Relaxed structures: amorphous Si66Ti25Sr9 oxide

A learned potential made each cell by melting and quenching, and DFT then relaxed it at 0 K.

A cell of the glass, with its volume free (O67Si23Sr3Ti9), relaxed in r2SCAN+rVV10:
102
Lattice="11.3717 0 0 0 11.3717 0 0 0 11.3717" pbc="T T T"
Si 3.88 4.036 0.063
O 5.006 10.823 0.073
O 3.165 5.456 0.352
Si 6.209 9.87 0.616
O 10.345 4.683 0.663
O 0.381 7.412 0.828
O 3.057 8.181 0.84
O 1.567 2.038 1.086
O 8.992 6.947 1.119
O 5.684 8.421 1.112
O 6.715 4.385 1.342
Ti 7.203 1.268 1.408
O 4.311 3.385 1.485
O 8.972 1.414 1.571
O 6.871 10.858 1.744
Si 4.297 8.065 1.891
O 2.394 11.167 2.283
Si 1.421 1.09 2.376
Si 5.644 3.669 2.395
Ti 10.609 4.389 2.422
O 11.296 0.444 2.51
O 4.146 6.587 2.54
O 6.311 2.2 2.734
Si 8.802 6.788 2.747
Ti 0.343 7.354 2.711
Si 9.927 1.223 2.896
O 0.572 5.563 2.869
O 9.183 5.233 3.131
O 4.231 9.19 3.071
O 10.469 2.757 3.242
O 7.371 7.155 3.337
O 10.053 7.699 3.328
O 1.556 8.442 3.426
Ti 2.634 9.88 3.505
O 1.851 1.919 3.693
O 5.224 4.543 3.685
Si 4.366 5.91 4.005
O 9.134 0.726 4.17
Sr 6.703 0.171 4.668
Si 6.68 7.701 4.745
O 5.17 7.021 4.819
O 3.008 5.603 4.863
O 6.779 9.239 4.889
Si 1.861 2.472 5.2
O 0.968 3.896 5.173
O 2.395 10.48 5.193
O 7.332 2.581 5.601
O 0.556 6.442 5.642
Sr 9.77 2.51 5.702
Si 1.688 5.245 5.739
O 3.233 2.684 5.914
O 7.322 6.797 5.961
O 0.795 1.539 6.085
O 0.384 9.026 6.245
Si 1.817 9.769 6.522
O 5.433 0.132 6.632
Si 11.324 7.542 6.696
Si 6.959 3.271 6.961
O 9.754 7.387 7.028
O 2.837 8.615 7.029
O 6.089 4.672 7.064
Si 6.559 6.239 7.261
O 1.927 4.972 7.367
Si 0.892 0.996 7.623
O 8.416 3.63 7.659
O 1.576 10.9 7.655
O 5.255 7.054 7.78
Si 5.823 0.679 8.028
O 10.662 0.912 8.01
O 6.162 2.314 8.017
Sr 3.79 3.262 8.098
O 0.59 7.145 8.144
O 7.707 6.367 8.408
Si 8.902 7.46 8.427
Ti 3.89 8.082 8.383
O 8.319 8.962 8.512
O 1.644 1.98 8.648
Ti 0.638 5.455 8.712
O 7.057 11.287 8.763
O 10.434 4.484 8.85
O 4.595 0.773 9.134
Si 9.018 3.73 9.167
O 4.229 9.563 9.331
Si 7.975 10.193 9.485
Si 10.137 0.924 9.579
O 2.913 7.117 9.559
O 9.214 2.233 9.718
O 9.775 7.095 9.757
O 9.336 10.949 9.92
Si 4.078 10.97 10.128
O 7.962 4.374 10.248
O 0.818 5.725 10.448
O 2.943 3.143 10.487
O 5.268 4.261 10.538
O 2.607 0.05 10.605
O 0.015 1.044 10.559
Ti 1.737 1.625 10.648
O 7.278 9.601 10.814
Si 6.732 3.834 11.157
Ti 2.225 6.87 11.213
O 6.765 2.193 11.286
Ti 10.324 6.414 11.362

A cell of the glass, with its volume free (O65Si23Sr3Ti8), relaxed in r2SCAN+rVV10:
99
Lattice="11.2889 0 0 0 11.2889 0 0 0 11.2889" pbc="T T T"
O 4.259 2.187 0.088
Si 5.018 6.13 0.136
O 9.228 6.532 0.095
Si 7.897 7.508 0.124
O 6.548 6.636 0.194
Si 10.801 6.824 0.262
O 9.411 10.309 0.3
O 10.911 3.342 0.502
O 6.843 11.037 0.569
O 5.067 4.605 0.71
Si 5.289 10.602 0.657
O 7.772 3.938 0.941
O 3.982 6.84 1.146
O 8.796 1.335 1.229
Si 8.339 11.072 1.246
Ti 9.264 3.028 1.275
O 2.352 9.135 1.301
O 5.209 9.122 1.275
O 7.98 8.279 1.548
Si 4.206 1.787 1.648
O 4.458 0.209 1.726
O 11.193 7.05 1.828
Ti 6.23 4.04 1.925
Ti 3.761 8.378 2.133
O 2.733 2.16 2.207
O 5.421 2.502 2.451
O 8.417 10.542 2.768
O 9.43 3.323 3.043
O 2.71 4.676 3.043
Si 0.494 7.811 3.137
O 0.388 9.46 3.097
Ti 7.39 8.893 3.157
O 2.041 7.256 3.302
Si 2.255 3.176 3.373
O 6.245 5.061 3.408
O 5.983 7.666 3.432
O 0.674 3.017 3.579
O 3.727 9.322 3.725
O 6.266 10.274 3.94
Si 10.481 2.728 4.103
Si 2.598 5.904 4.142
O 10.32 1.083 4.213
Si 5.727 6.327 4.289
Ti 0.082 10.824 4.277
O 10.914 7.432 4.468
O 4.131 6.244 4.562
O 8.466 8.447 4.573
Si 4.8 10.11 4.602
O 2.98 2.609 4.724
O 4.257 0.358 4.884
O 1.602 0.228 4.974
Si 2.91 1.107 5.327
O 1.595 5.511 5.267
Sr 8.086 11.282 5.314
Si 9.866 8.278 5.39
O 10.148 3.479 5.51
O 10.412 9.872 5.469
O 6.581 6.313 5.66
O 7.697 2.292 5.793
O 5.02 9.364 6.024
Si 8.822 3.195 6.455
O 3.005 1.464 6.92
Sr 5.474 2.445 6.879
O 9.791 7.666 6.873
O 8.139 4.571 6.969
Si 6.975 5.719 7.11
O 6.063 0.234 7.178
O 7.46 9.397 7.204
Sr 0.671 5.725 7.29
Si 5.905 9.944 7.266
O 5.592 4.998 7.649
O 9.54 2.426 7.706
O 0.617 1.106 7.919
O 2.864 5.477 7.951
O 7.549 6.792 8.126
Si 2.207 0.847 8.211
Ti 8.512 8.394 8.295
O 2.867 10.67 8.345
O 5.172 9.272 8.544
Si 4.237 5.158 8.624
Si 10.762 2.036 8.674
O 9.852 9.717 8.696
O 0.143 3.466 9.194
O 4.261 3.572 9.166
Si 3.878 9.815 9.317
O 2.544 1.666 9.527
O 10.149 1.15 9.861
O 4.573 6.118 9.882
O 2.937 8.616 9.859
O 7.975 8.419 10.082
Ti 10.387 10.629 10.117
Si 3.319 2.853 10.273
O 0.934 10.646 10.472
O 4.476 10.705 10.539
Si 0.57 4.032 10.7
O 0.315 5.632 10.773
O 0.011 8.147 10.753
O 2.163 3.809 10.897
Ti 1.585 9.076 10.969

A cell of the glass, with its volume free (O65Si22Sr3Ti9), relaxed in r2SCAN+rVV10:
99
Lattice="11.1726 0 0 0 11.1726 0 0 0 11.1726" pbc="T T T"
O 9.353 6.375 0.065
Si 6.803 9.2 0.379
Si 1.073 2.877 0.724
Ti 8.121 5.231 0.75
Si 1.201 7.988 0.659
O 5.237 9.462 0.749
Ti 5.052 6.219 0.755
O 3.923 4.765 0.871
O 11.06 8.918 0.945
Si 4.724 10.991 0.894
O 3.163 11.066 1.21
O 0.943 1.393 1.325
O 7.584 8.81 1.741
O 1.324 3.99 1.859
O 8.844 4.051 1.876
O 9.39 10.819 1.865
O 5.582 0.567 2.041
O 6.81 5.911 2.102
O 1.819 7.732 2.106
O 4.411 7.24 2.17
Si 10.663 9.846 2.208
Ti 2.026 0.509 2.485
Si 8.36 9.831 2.715
O 7.581 1.946 3
Si 3.065 7.3 3.049
O 0.749 10.442 2.973
O 2.524 2.106 3.324
Si 8.458 3.26 3.256
O 9.686 8.999 3.326
Si 6.483 0.819 3.365
Ti 2.205 4.101 3.482
O 2.729 5.829 3.597
O 7.356 10.624 3.682
Si 6.9 5.798 3.766
O 9.818 2.947 4.056
O 7.569 4.318 4.092
O 3.086 11.017 4.101
O 2.998 8.359 4.282
O 7.789 6.893 4.478
O 5.517 1.196 4.58
O 0.879 4.211 4.641
O 3.763 3.624 4.677
O 5.524 5.585 4.656
Ti 3.675 1.63 4.847
Sr 10.015 7.24 5.008
Si 2.844 9.747 5.084
Si 10.618 3.757 5.239
Si 4.773 4.485 5.624
O 9.835 5.019 5.8
O 1.359 9.897 5.783
O 4.021 9.777 6.186
O 2.844 1.542 6.328
O 5.809 3.385 6.264
O 10.935 2.671 6.394
O 8.386 1.887 6.651
Sr 7.613 5.16 6.756
O 4.07 5.293 6.836
O 10.461 8.854 6.916
Si 0.32 10.143 7.006
O 10.542 0.27 7.085
Si 9.911 1.762 7.233
O 5.203 0.758 7.263
Ti 6.684 1.988 7.377
Si 4.833 10.36 7.45
O 8.528 7.187 7.623
O 6.049 9.387 7.824
O 5.974 6.599 8.239
O 2.98 7.62 8.167
Si 9.601 8.272 8.2
O 1.108 10.034 8.411
Ti 4.133 6.204 8.473
O 6.857 3.457 8.554
Ti 7.017 8.099 8.64
Sr 3.259 1.637 8.697
O 9.923 2.384 8.747
O 3.777 10.338 8.722
O 7.114 0.884 8.821
O 8.578 9.263 8.895
Ti 2.506 9.063 9.084
O 10.691 7.584 9.179
O 3.137 4.861 9.342
O 10.63 4.978 9.345
Si 9.967 3.563 9.849
O 4.897 3.193 10.102
Si 6.611 3.506 10.179
Si 10.643 6.348 10.228
Si 6.711 0.742 10.361
O 8.486 4.013 10.37
O 4.456 6.787 10.405
O 6.863 7.976 10.511
O 5.081 0.527 10.628
Si 3.589 4.017 10.644
O 2.19 8.774 10.827
O 2.384 2.899 10.86
O 7.029 2.17 11.049
O 6.448 4.939 11.02
O 7.402 10.623 11.041
O 10.894 3.1 11.066
O 0.777 6.568 11.157

A cell of the glass, with its volume free (O67Si23Sr3Ti9), relaxed in r2SCAN+rVV10:
102
Lattice="11.1312 0 0 0 11.1312 0 0 0 11.1312" pbc="T T T"
O 8.926 6.736 0.035
O 7.292 8.778 0.13
Si 2.265 1.177 0.534
O 5.477 10.877 0.622
Si 4.178 7.653 0.675
Ti 7.237 10.482 0.719
O 7.121 2.225 0.896
O 5.073 3.851 0.874
Si 8.348 5.526 0.905
O 2.62 7.302 0.864
O 10.251 0.465 1.062
O 0.69 4.056 1.188
O 3.026 2.18 1.541
O 1.596 0.137 1.617
Si 5.935 2.895 1.841
O 9.403 4.705 1.79
O 0.085 9.192 1.834
O 7.247 6.076 1.951
O 0.097 6.545 2.035
O 5.024 8.106 1.954
Si 0.128 10.791 2.042
Si 10.956 4.957 2.178
O 8.023 10.328 2.289
O 5.196 1.805 2.735
Si 10.897 7.922 2.807
O 6.551 3.836 3.041
O 9.291 8.023 3.063
Ti 3.285 2.013 3.358
Si 6.814 5.409 3.371
Si 5.28 7.898 3.55
O 10.821 0.006 3.561
O 0.039 4.523 3.728
O 5.53 6.302 3.838
Ti 8.301 9.372 3.846
O 1.497 2.296 3.911
O 0.826 7.969 4.054
O 6.595 8.722 4.062
O 3.908 8.409 4.236
O 3.728 0.572 4.443
O 8.339 0.237 4.548
Si 0.334 3.182 4.573
O 3.786 3.342 4.619
O 7.89 5.329 4.57
Si 9.877 0.69 4.688
O 10.087 2.303 4.693
Sr 6.253 1.763 4.977
Ti 2.271 8.484 5.001
O 9.66 9.126 5.227
O 1.892 10.176 5.529
Si 3.022 0.166 5.866
O 0.787 3.664 6.095
O 10.293 0.263 6.253
Ti 3.169 3.242 6.313
Ti 8.007 5.247 6.377
O 8.133 7.168 6.546
O 2.617 7.479 6.457
O 2.484 1.522 6.568
O 7.403 3.3 6.621
Si 9.996 9.808 6.61
O 4.128 10.517 6.761
O 6.565 0.459 7.014
O 4.77 2.81 7.061
O 9.595 4.585 7.095
O 3.042 4.948 7.098
O 0.618 6 7.339
O 6.134 8.936 7.324
Si 0.042 4.476 7.376
O 6.441 5.405 7.382
Si 2.198 6.283 7.452
Si 7.67 8.353 7.503
O 8.608 9.692 7.507
Si 5.547 10.503 7.534
O 11.106 9.334 7.696
Sr 8.608 1.435 7.785
Ti 6.103 3.657 7.949
Sr 5.091 6.97 8.633
O 0.455 3.731 8.738
O 2.647 6.82 8.933
O 7.583 7.654 8.997
O 5.221 10.637 9.122
O 7.065 2.622 9.28
Si 10.953 9.585 9.308
O 5.127 4.502 9.374
O 10.657 0.074 9.54
O 1.079 8.936 10.046
O 9.664 8.87 9.957
O 0.505 5.855 10.395
Ti 1.589 7.19 10.449
Si 8.39 8.013 10.371
O 8.247 0.121 10.512
O 9.366 2.341 10.47
Ti 1.138 3.916 10.533
Si 4.49 10.45 10.546
O 2.868 4.455 10.635
O 4.263 8.814 10.642
O 3.177 0.234 10.684
Si 9.737 0.754 10.718
O 1.28 2.038 10.722
Si 7.807 2.898 10.686
Si 4.449 4.714 10.806
O 7.77 4.492 10.929
O 4.816 6.312 11.097

A cell of the glass, with its volume free (O65Si23Sr3Ti8), relaxed in r2SCAN+rVV10:
99
Lattice="11.316 0 0 0 11.316 0 0 0 11.316" pbc="T T T"
Si 9.53 5.668 0.192
O 2.113 1.192 0.482
O 8.108 5.025 0.542
Ti 2.304 10.745 0.533
O 7.896 2.489 0.58
O 5.707 3.873 0.677
Ti 0.572 2.081 0.771
O 1.688 6.303 0.911
O 4.023 10.497 0.928
O 10.219 9.052 1.034
Si 3.275 6.509 1.09
O 0.934 3.785 1.198
Ti 7.823 0.903 1.37
O 10.487 5.821 1.53
O 6.091 0.584 1.687
Si 0.731 5.28 1.733
O 3.782 5.2 1.862
O 1.148 10.155 1.86
O 11.016 1.127 1.995
O 3.639 7.789 1.988
Si 4.886 4.03 2.05
Si 4.934 10.921 2.203
Si 11.2 9.215 2.308
O 4.064 2.736 2.536
O 5.476 9.53 2.832
O 0.352 7.863 3.02
O 8.394 0.928 3.132
Si 4.558 8.276 3.238
O 5.822 4.507 3.273
O 0.852 5.345 3.33
O 4.022 0.293 3.354
O 10.289 10.077 3.43
O 1.855 1.776 3.625
Ti 0.432 0.626 3.671
Si 3.485 1.785 3.714
Ti 10.509 6.448 3.736
O 5.516 7.086 3.723
O 9.361 5.015 3.823
O 9.168 7.725 3.802
Si 5.675 5.63 4.439
O 3.443 8.651 4.362
Si 9.272 9.197 4.433
Si 8.829 1.478 4.591
O 1.398 10.583 4.552
O 10.481 1.444 4.665
O 8.157 2.949 4.806
O 7.819 9.794 4.756
Si 8.42 4.526 5.013
Sr 2.317 6.115 5.045
O 3.993 2.219 5.177
O 7.103 5.473 5.213
Si 2.359 9.508 5.252
O 10.985 6.439 5.542
O 4.557 5.477 5.561
O 1.482 8.272 5.863
O 9.958 9.175 5.934
O 8.364 0.721 5.957
O 5.76 10.938 6.215
O 3.187 10.198 6.437
O 9.035 4.681 6.513
Ti 7.456 10.416 6.456
Si 4.362 2.425 6.763
Ti 11.183 8.182 6.795
O 5.833 2.976 7.034
O 1.341 5.183 7.142
Ti 10.702 5.303 7.131
Si 4.442 10.859 7.176
O 3.163 3.349 7.37
O 6.964 8.788 7.359
O 4.089 1.042 7.59
Sr 6.106 5.242 7.651
Sr 8.103 2.307 7.934
O 10.523 6.835 7.982
O 0.532 9.289 8.074
O 10.569 3.685 8.207
Si 2.37 4.464 8.174
O 7.914 11.139 8.427
O 4.804 9.951 8.468
O 3.575 5.491 8.649
Si 5.999 8.868 8.654
O 5.234 7.411 8.83
O 2.565 7.876 8.99
Si 3.777 6.919 9.393
Si 1.349 8.877 9.396
O 1.526 3.997 9.485
Si 11.238 3.672 9.673
O 7.118 3.861 9.658
O 9.498 9.488 9.808
Si 8.1 10.328 9.832
O 6.86 9.248 9.968
O 1.953 10.143 10.189
O 0.348 8.095 10.399
O 11.037 2.269 10.466
O 10.47 4.832 10.503
Si 10.149 8.45 10.849
O 9.243 7.12 10.888
O 3.955 6.713 10.967
O 8.171 11.183 11.214
Si 7.173 3.821 11.252

A cell of the glass, with its volume free (O67Si23Sr3Ti9), relaxed in r2SCAN+rVV10:
102
Lattice="11.2128 0 0 0 11.2128 0 0 0 11.2128" pbc="T T T"
Si 2.562 9.057 0.119
Si 0.448 4.336 0.417
O 6.668 1.136 0.503
O 1.933 4.918 0.509
O 4.946 6.952 0.522
O 10.656 0.514 0.561
O 9.287 7.22 0.629
O 3.989 9.66 0.62
Ti 4.931 0.043 0.8
O 6.726 3.674 0.79
O 0.472 2.765 0.92
O 8.915 2.474 0.994
Ti 3.193 6.098 1.11
O 8.486 10.469 1.145
O 3.741 1.152 1.164
O 1.39 9.31 1.229
O 10.512 5.042 1.282
Si 10.379 1.921 1.398
O 6.926 8.546 1.362
Si 7.338 2.225 1.585
O 4.348 4.756 1.703
Si 5.984 7.296 1.679
O 6.973 6.026 2.042
Ti 9.066 5.977 1.992
Si 7.378 9.885 2.149
O 6.006 10.722 2.396
O 1.382 0.411 2.611
Ti 5.813 4.441 2.576
Si 1.109 10.024 2.631
O 2.456 6.622 2.664
O 6.181 2.633 2.789
O 8.01 1.231 2.922
O 10.493 1.974 3.041
O 10.748 9.822 2.973
O 5.183 7.551 3.076
O 8.549 4.461 3.198
O 9.545 6.949 3.417
O 3.009 2.922 3.545
O 8.135 9.605 3.575
O 2.152 9.408 3.727
Ti 2.081 1.469 3.957
Si 9.208 1.564 3.954
Si 9.636 9.95 4.143
O 4.951 4.576 4.245
Si 2.187 6.51 4.271
O 3.498 0.354 4.389
Sr 5.875 0.851 4.491
Si 4.855 7.827 4.613
Si 3.54 3.939 4.737
O 0.74 7.031 4.689
O 9.548 0.229 4.779
Si 8.604 4.259 4.779
O 2.32 5.002 4.836
O 4.701 9.439 4.848
Si 3.156 10.027 4.847
O 3.399 7.287 5.037
O 8.722 2.656 5.061
Ti 10.186 7.23 5.107
O 10.118 9.005 5.339
O 9.955 4.94 5.495
O 7.33 4.879 5.574
O 5.95 7.213 5.6
O 1.514 1.601 5.667
O 3.666 3.124 6.124
O 8.563 7.094 6.09
Si 7.156 6.371 6.229
O 2.47 9.946 6.267
Ti 2.674 1.813 7.132
Si 10.321 5.05 7.09
O 11.026 6.532 7.25
O 4.298 0.879 7.337
O 0.193 3.93 7.459
O 6.773 6.265 7.838
O 9.055 5.008 8.074
O 1.772 8.142 8.111
Ti 2.412 9.905 8.126
O 6.625 0.076 8.192
O 1.852 0.438 8.202
O 4.288 9.658 8.35
Si 5.03 11.109 8.415
Si 0.835 6.939 8.511
O 2.267 2.931 8.674
Si 1.187 4.109 8.745
O 1.831 5.624 8.675
Si 8.039 6.009 8.868
Sr 4.374 6.727 9.228
O 8.674 7.436 9.282
O 6.927 2.808 9.518
Ti 7.016 1.052 9.786
O 11.162 7.125 9.853
O 5.026 0.413 9.995
O 8.709 0.407 9.996
O 0.188 4.094 10.027
O 4.974 4.616 10.029
O 2.111 9.952 10.059
O 7.525 5.288 10.194
Si 6.406 4.095 10.429
Si 9.788 7.803 10.428
O 10.046 9.401 10.508
Sr 1.952 1.164 10.671
O 2.643 7.467 11.013
Si 9.467 10.769 11.135
